Relaxed surfaces of AlSi17Ti6Fe24 (Immm)

Miller indices refer to the conventional cell with roughly a = 5.6 Å, b = 16.7 Å, c = 11.1 Å. A slab's termination, or an adsorbate's site, needn't be the most stable one. Unless it was free, the lattice is the bulk crystal's, which may come from another functional.

A (130) slab (3 Al, 72 Fe, 51 Si and 18 Ti atoms), relaxed in r2SCAN with the first 48 atoms held:
144
Lattice="11.1216 0 0 -5.5608 11.7892 0 0 0 24.5691" pbc="T T F"
Si 0 0.006 11.28
Si 2.785 0.002 11.283
Si 8.336 0.002 11.283
Fe 1.332 1.971 11.283
Fe 4.229 1.959 11.287
Fe 6.893 1.959 11.287
Fe 9.79 1.971 11.283
Si 0 3.933 11.282
Si 2.775 3.928 11.287
Si 5.561 3.925 11.291
Si 8.346 3.928 11.287
Fe -1.332 5.898 11.285
Fe 1.332 5.898 11.285
Fe 4.202 5.856 11.289
Fe 6.92 5.856 11.289
Si -2.808 7.86 11.285
Si 0 7.86 11.285
Si 2.808 7.86 11.285
Al 5.561 7.86 11.285
Fe -1.332 9.822 11.285
Fe 1.332 9.822 11.285
Fe -4.202 9.864 11.282
Fe 4.202 9.864 11.282
Si 0 11.786 11.288
Fe 1.359 0.004 13.211
Fe 9.762 0.004 13.211
Ti 2.782 1.967 13.248
Ti 8.34 1.967 13.248
Fe -1.332 3.932 13.244
Fe 1.332 3.932 13.244
Si 0 5.896 13.249
Si 5.561 5.912 13.233
Fe -1.332 7.859 13.247
Fe 1.332 7.859 13.247
Ti -2.778 9.824 13.25
Si 0 9.824 13.25
Ti 2.778 9.824 13.25
Si 5.561 9.824 13.25
Fe 4.229 0 13.253
Fe 6.893 0 13.253
Si 0 1.948 13.267
Si 5.561 1.964 13.251
Fe 4.229 3.928 13.256
Fe 6.893 3.928 13.256
Ti -2.779 5.893 13.252
Ti 2.779 5.893 13.252
Fe 4.202 7.856 13.289
Fe 6.92 7.856 13.289
Al 5.561 3.929 7.191
Si 0 0.006 7.319
Si 0 3.929 7.32
Si 0 7.856 7.319
Si 5.561 7.867 7.323
Si 0 11.784 7.329
Fe 4.172 1.9 7.36
Fe 6.949 1.9 7.36
Fe 1.343 1.97 7.376
Fe 9.779 1.97 7.376
Si 2.801 3.93 7.402
Si 8.321 3.93 7.402
Fe -1.339 5.89 7.376
Fe 1.339 5.89 7.376
Fe 4.173 5.955 7.355
Fe 6.949 5.955 7.355
Si -2.755 7.87 7.406
Si 2.755 7.87 7.406
Fe -4.22 9.833 7.372
Fe -1.338 9.823 7.376
Fe 1.338 9.823 7.376
Fe 4.22 9.833 7.372
Si -2.796 11.779 7.411
Si 2.796 11.779 7.411
Fe 1.326 0.002 9.341
Fe 4.233 -0.001 9.349
Fe 6.889 -0.001 9.349
Fe 9.796 0.002 9.341
Si 0 1.968 9.297
Ti 2.781 1.965 9.3
Si 5.561 1.976 9.258
Ti 8.341 1.965 9.3
Fe -1.328 3.93 9.342
Fe 1.328 3.93 9.342
Ti -2.78 5.893 9.296
Si 0 5.895 9.3
Ti 2.78 5.893 9.296
Si 5.561 5.903 9.277
Fe -1.326 7.862 9.348
Fe 1.326 7.862 9.348
Fe 4.203 7.863 9.305
Fe 6.919 7.863 9.305
Ti -2.779 9.827 9.301
Si 0 9.825 9.303
Ti 2.779 9.827 9.301
Si 5.561 9.804 9.318
Fe 4.222 3.926 9.357
Fe 6.899 3.926 9.357
Si 5.561 0 15.149
Si 0 3.935 15.144
Si 5.561 3.928 15.146
Si 0 7.862 15.141
Al 0 -0.001 15.167
Fe 1.378 2.001 15.223
Fe 4.21 1.964 15.217
Fe 6.912 1.964 15.217
Fe 9.743 2.001 15.223
Fe -1.35 5.893 15.219
Fe 1.35 5.893 15.219
Fe 4.208 5.89 15.223
Fe 6.913 5.89 15.223
Si 5.561 7.854 15.156
Fe -4.182 9.793 15.228
Fe -1.348 9.826 15.217
Fe 1.348 9.826 15.217
Fe 4.182 9.793 15.228
Si 2.756 0 15.253
Si 8.366 0 15.253
Si 2.785 3.933 15.255
Si 8.337 3.933 15.255
Si -2.776 7.856 15.256
Si 2.776 7.856 15.256
Fe 4.283 0.001 17.049
Fe 6.838 0.001 17.049
Fe -1.263 7.858 17.049
Fe 1.263 7.858 17.049
Fe 1.324 0.003 17.116
Fe 9.797 0.003 17.116
Fe -1.263 3.931 17.055
Fe 1.263 3.931 17.055
Fe 4.297 3.928 17.054
Fe 6.824 3.928 17.054
Fe 4.295 7.858 17.062
Fe 6.826 7.858 17.062
Si 0 1.933 17.249
Ti 2.793 1.978 17.29
Si 5.561 1.958 17.285
Ti 8.328 1.978 17.29
Ti -2.78 5.893 17.285
Si 0 5.897 17.303
Ti 2.78 5.893 17.285
Si 5.561 5.892 17.303
Ti -2.767 9.812 17.289
Si 0 9.83 17.284
Ti 2.767 9.812 17.289
Si 5.561 9.858 17.25

A (011) slab (2 Al, 48 Fe, 34 Si and 12 Ti atoms), relaxed in r2SCAN with the first 48 atoms held:
96
Lattice="5.5572 0 0 2.7786 10.021 0 0 0 32.7769" pbc="T T F"
Fe 1.415 1.935 11.971
Fe 4.142 1.935 11.971
Al 0 0 12.314
Si 2.779 0 12.314
Fe 4.193 8.086 12.657
Fe 6.921 8.086 12.657
Ti 2.779 6.163 13.085
Si 5.557 6.161 13.088
Fe 1.387 4.212 13.522
Fe 4.171 4.212 13.522
Si 5.557 2.291 13.842
Si 2.779 2.318 13.86
Fe 1.415 0.427 14.233
Fe 4.142 0.427 14.233
Si 2.779 8.493 14.605
Ti 5.557 8.477 14.629
Fe 4.166 6.52 15.062
Fe 6.949 6.52 15.062
Si 2.779 4.625 15.399
Si 5.557 4.627 15.401
Fe 1.387 2.733 15.738
Fe 4.171 2.733 15.738
Si 2.779 0.768 16.175
Ti 5.557 0.77 16.172
Fe 4.166 8.829 16.602
Fe 6.949 8.829 16.602
Si 2.779 6.935 16.94
Si 5.557 6.935 16.94
Fe 4.166 5.042 17.278
Fe 6.949 5.042 17.278
Ti 2.779 3.079 17.708
Si 5.557 3.081 17.705
Fe 1.392 1.116 18.142
Fe 4.165 1.116 18.142
Si 2.779 9.246 18.481
Si 5.557 9.243 18.48
Fe 4.166 7.35 18.818
Fe 6.949 7.35 18.818
Si 2.779 5.377 19.276
Ti 5.557 5.394 19.251
Fe 1.364 3.423 19.648
Fe 4.193 3.423 19.648
Si 5.557 1.531 20.02
Si 2.779 1.558 20.038
Fe 4.171 9.659 20.358
Fe 6.944 9.659 20.358
Ti 2.779 7.707 20.795
Si 5.557 7.709 20.792
Fe 1.395 5.031 7.514
Fe 4.162 5.031 7.514
Si 2.779 3.138 7.745
Si 5.557 3.133 7.728
Fe 1.383 1.254 8.086
Fe 4.174 1.254 8.086
Ti 2.779 9.195 8.356
Si 5.557 9.306 8.384
Fe 4.271 7.261 8.874
Fe 6.844 7.261 8.874
Si 5.557 5.348 9.277
Si 2.779 5.442 9.259
Fe 1.395 3.52 9.641
Fe 4.162 3.52 9.641
Ti 2.779 1.543 9.984
Si 5.557 1.536 9.992
Fe 4.174 9.587 10.358
Fe 6.94 9.587 10.358
Si 2.779 7.721 10.71
Si 5.557 7.727 10.765
Fe 4.162 5.827 11.131
Fe 6.952 5.827 11.131
Si 2.779 3.857 11.552
Ti 5.557 3.855 11.561
Fe 4.193 5.764 21.215
Fe 6.922 5.764 21.215
Al 2.779 3.834 21.574
Si 5.557 3.84 21.579
Fe 1.342 1.927 21.945
Fe 4.215 1.927 21.945
Ti 5.557 10.002 22.342
Si 2.779 10.007 22.373
Fe 4.167 8.041 22.716
Fe 6.948 8.041 22.716
Si 2.779 6.153 23.09
Si 5.557 6.169 23.078
Fe 1.386 4.263 23.516
Fe 4.171 4.263 23.516
Si 2.779 2.249 23.869
Ti 5.557 2.303 24.065
Fe 1.404 0.306 24.245
Fe 4.153 0.306 24.245
Si 2.779 8.49 24.646
Si 5.557 8.487 24.654
Fe 4.174 6.594 24.91
Fe 6.941 6.594 24.91
Ti 2.779 4.66 25.41
Si 5.557 4.815 25.351

A (112) slab (3 Al, 72 Fe, 51 Si and 18 Ti atoms), relaxed in r2SCAN with the first 52 atoms held:
144
Lattice="10.3991 0 0 1.4822 12.9503 0 0 0 26.1014" pbc="T T F"
Fe 2.944 4.463 11.1
Fe 8.877 10.928 11.098
Fe 5.226 1.162 11.182
Fe 11.178 7.639 11.176
Si 2.977 2.042 11.461
Si 0.723 5.267 11.464
Si 8.912 8.522 11.454
Si 6.682 11.755 11.458
Fe 0.758 2.91 11.731
Fe 6.651 9.399 11.738
Fe 8.947 6.151 11.809
Fe 4.485 12.577 11.816
Ti 0.746 0.508 12.098
Al 8.914 3.747 12.096
Ti 6.683 6.986 12.094
Si 4.456 10.222 12.096
Fe 8.881 1.343 12.382
Fe 4.426 7.868 12.375
Fe 6.671 4.584 12.46
Fe 2.261 11.045 12.453
Si 6.706 2.227 12.728
Si 4.453 5.452 12.73
Si 2.229 8.689 12.733
Si 10.399 11.922 12.737
Fe 2.203 6.333 13.009
Fe 8.133 12.805 13.015
Fe 4.485 3.031 13.092
Fe 10.434 9.517 13.093
Si 4.455 0.677 13.372
Ti 2.233 3.918 13.371
Si 10.406 7.159 13.369
Ti 8.172 10.394 13.369
Fe 5.91 11.27 13.648
Fe 2.259 1.503 13.732
Fe 10.401 4.818 13.679
Fe 8.219 7.991 13.687
Si 10.387 2.396 13.99
Si 8.172 5.621 14.009
Si 5.957 8.845 14.027
Si 3.713 12.096 14.009
Fe 8.125 3.25 14.33
Fe 5.942 6.423 14.338
Fe 3.685 9.738 14.285
Fe 1.517 12.921 14.369
Ti 8.172 0.847 14.648
Si 5.938 4.082 14.648
Ti 3.712 7.324 14.646
Si 1.489 10.564 14.645
Fe 5.91 1.724 14.924
Fe 1.459 8.21 14.925
Fe 3.741 4.909 15.008
Fe 9.693 11.386 15.002
Fe 2.031 3.762 7.55
Fe 8.005 10.258 7.563
Si 2.275 1.448 7.679
Si 10.315 4.803 7.693
Si 8.236 7.97 7.69
Si 5.888 11.216 7.714
Fe 8.088 5.644 8.016
Fe 3.711 12.067 8.006
Fe 10.509 2.461 8.057
Fe 6.034 8.838 8.061
Al 10.331 0.018 8.153
Ti 8.164 3.144 8.175
Ti 3.692 9.631 8.183
Si 5.891 6.502 8.303
Fe 5.908 4.135 8.62
Fe 1.47 10.519 8.627
Fe 8.054 0.77 8.721
Fe 3.678 7.229 8.708
Si 3.694 4.877 8.84
Si 9.681 11.364 8.836
Si 5.903 1.732 8.901
Si 1.468 8.175 8.913
Fe 3.687 2.588 9.185
Fe 1.559 5.781 9.221
Fe 9.633 9.068 9.201
Fe 7.507 12.248 9.227
Ti 3.765 0.178 9.442
Ti 9.697 6.665 9.446
Si 1.471 3.403 9.641
Si 7.396 9.865 9.633
Fe 1.474 1.046 9.881
Fe 9.657 4.22 9.868
Fe 7.398 7.511 9.879
Fe 5.187 10.675 9.918
Si 9.64 1.841 10.135
Si 2.951 11.599 10.14
Si 7.44 5.097 10.187
Si 5.185 8.316 10.154
Fe 7.438 2.676 10.497
Fe 5.164 5.988 10.503
Fe 3.013 9.167 10.53
Fe 11.096 12.456 10.513
Ti 5.2 3.584 10.807
Si 2.965 6.811 10.841
Ti 11.148 10.059 10.813
Si 7.418 0.33 10.854
Si 3.722 2.554 15.322
Si 1.501 5.792 15.319
Si 9.646 9.018 15.33
Si 7.437 12.275 15.318
Fe 3.721 0.203 15.564
Fe 1.525 3.366 15.606
Fe 9.7 6.678 15.569
Fe 7.472 9.889 15.605
Si 1.494 1.014 15.885
Ti 9.686 4.263 15.912
Al 7.442 7.489 15.907
Ti 5.224 10.742 15.907
Fe 9.694 1.849 16.227
Fe 7.403 5.078 16.227
Fe 5.185 8.336 16.241
Fe 2.956 11.592 16.211
Si 5.301 5.976 16.486
Si 11.222 12.44 16.498
Si 7.439 2.695 16.612
Si 2.975 9.182 16.605
Fe 11.151 10.095 16.846
Fe 7.498 0.283 16.92
Fe 5.194 3.616 16.855
Fe 3.04 6.752 16.923
Si 8.904 10.806 17.249
Ti 5.222 1.221 17.316
Si 2.938 4.282 17.27
Ti 11.183 7.694 17.32
Fe 2.86 1.974 17.424
Fe 0.77 5.235 17.508
Fe 8.86 8.51 17.488
Fe 6.712 11.706 17.507
Si 8.915 6.158 17.844
Si 6.69 9.337 17.807
Si 0.745 2.895 17.858
Si 4.492 12.606 17.874
Fe 0.759 0.523 18.006
Fe 8.987 3.784 18.072
Fe 6.64 6.981 18.083
Fe 4.535 10.253 18.076
Fe 4.31 5.761 18.421
Si 8.976 1.553 18.509
Ti 6.717 4.544 18.47
Si 4.443 8.032 18.521
Ti 2.267 11.043 18.46
Fe 10.277 12.248 18.454

A (031) slab (3 Al, 72 Fe, 51 Si and 18 Ti atoms), relaxed in r2SCAN with the first 66 atoms held:
144
Lattice="5.5572 0 0 2.7786 18.6495 0 0 0 29.6146" pbc="T T F"
Fe 1.392 5.644 11.669
Fe 4.165 5.644 11.669
Fe 4.166 11.864 11.676
Fe 6.949 11.864 11.676
Fe 4.193 18.068 11.713
Fe 6.921 18.068 11.713
Si 2.779 1.246 12.328
Si 5.557 1.231 12.3
Si 2.779 7.47 12.343
Si 5.557 7.455 12.315
Si 2.779 13.675 12.322
Si 5.557 13.675 12.322
Fe 4.193 9.282 12.93
Fe 6.921 9.282 12.93
Fe 1.387 3.057 12.974
Fe 4.171 3.057 12.974
Fe 4.166 15.487 12.967
Fe 6.949 15.487 12.967
Ti 2.779 4.969 13.563
Si 5.557 4.966 13.564
Si 2.779 11.164 13.577
Ti 5.557 11.191 13.563
Ti 2.779 17.404 13.568
Si 5.557 17.401 13.569
Fe 1.364 6.85 14.145
Fe 4.193 6.85 14.145
Fe 1.387 0.674 14.165
Fe 4.171 0.674 14.165
Fe 4.166 13.104 14.158
Fe 6.949 13.104 14.158
Si 2.779 2.485 14.809
Si 5.557 2.486 14.811
Al 2.779 8.701 14.807
Si 5.557 8.701 14.807
Si 2.779 14.917 14.806
Si 5.557 14.915 14.803
Fe 4.171 16.727 15.45
Fe 6.944 16.727 15.45
Fe 1.392 4.298 15.457
Fe 4.166 4.298 15.457
Fe 4.193 10.551 15.47
Fe 6.921 10.551 15.47
Si 0 0.001 16.046
Si 2.779 6.238 16.038
Ti 5.557 18.647 16.047
Ti 5.557 6.211 16.051
Ti 2.779 12.433 16.052
Si 5.557 12.436 16.05
Fe 1.392 1.915 16.647
Fe 4.166 1.915 16.647
Fe 4.171 14.344 16.64
Fe 6.944 14.344 16.64
Fe 1.364 8.12 16.685
Fe 4.193 8.12 16.685
Si 2.779 3.727 17.293
Si 5.557 3.727 17.293
Si 2.779 9.932 17.271
Si 5.557 9.946 17.3
Si 2.779 16.156 17.286
Si 5.557 16.17 17.315
Fe 1.392 5.538 17.939
Fe 4.166 5.538 17.939
Fe 4.165 11.758 17.946
Fe 6.949 11.758 17.946
Fe 4.142 17.983 17.901
Fe 6.972 17.983 17.901
Si 2.779 5.101 7.541
Si 2.779 17.514 7.547
Si 2.779 11.42 7.571
Fe 1.43 0.583 8.071
Fe 4.127 0.583 8.071
Fe 1.425 6.832 8.13
Fe 4.132 6.832 8.13
Fe 4.379 12.972 8.121
Fe 6.736 12.972 8.121
Ti 2.779 14.857 8.436
Ti 2.779 2.512 8.488
Ti 5.557 8.745 8.464
Si 5.557 2.417 8.614
Si 2.779 8.685 8.586
Si 5.557 14.987 8.593
Fe 1.377 4.392 9.183
Fe 4.181 4.392 9.183
Fe 4.154 10.594 9.198
Fe 6.96 10.594 9.198
Fe 4.18 16.787 9.166
Fe 6.935 16.787 9.166
Si 5.557 6.21 9.794
Si 2.779 12.464 9.837
Si 5.557 18.622 9.81
Al 5.557 0.021 9.886
Si 2.779 6.24 9.89
Si 5.557 12.356 9.92
Fe 1.432 1.86 10.493
Fe 4.125 1.86 10.493
Fe 1.372 8.051 10.477
Fe 4.186 8.051 10.477
Fe 4.147 14.258 10.466
Fe 6.967 14.258 10.466
Si 2.779 3.742 11.034
Si 2.779 16.18 11.017
Ti 5.557 3.724 11.07
Ti 2.779 9.941 11.062
Si 5.557 9.926 11.056
Ti 5.557 16.152 11.076
Ti 5.557 1.248 18.541
Si 2.779 1.22 18.6
Ti 2.779 7.46 18.552
Si 5.557 7.48 18.567
Si 2.779 13.682 18.554
Ti 5.557 13.674 18.554
Fe 1.411 3.143 19.15
Fe 4.146 3.143 19.15
Fe 4.124 15.535 19.127
Fe 6.991 15.535 19.127
Fe 4.185 9.358 19.159
Fe 6.93 9.358 19.159
Si 5.557 5.035 19.692
Si 2.779 11.26 19.711
Al 5.557 17.379 19.726
Si 2.779 4.943 19.778
Si 5.557 11.15 19.782
Si 2.779 17.421 19.81
Fe 1.39 6.809 20.421
Fe 4.168 6.809 20.421
Fe 4.184 13.019 20.424
Fe 6.93 13.019 20.424
Fe 1.374 0.612 20.452
Fe 4.183 0.612 20.452
Si 5.557 2.417 21.027
Si 2.779 8.62 21.042
Si 5.557 14.976 21.011
Ti 2.779 2.542 21.179
Ti 5.557 8.746 21.173
Ti 2.779 14.854 21.156
Fe 1.183 4.436 21.492
Fe 4.375 4.436 21.492
Fe 1.584 10.626 21.5
Fe 3.973 10.626 21.5
Fe 4.136 16.784 21.536
Fe 6.978 16.784 21.536
Si 2.779 5.997 22.044
Si 5.557 12.197 22.049
Si 5.557 18.518 22.057
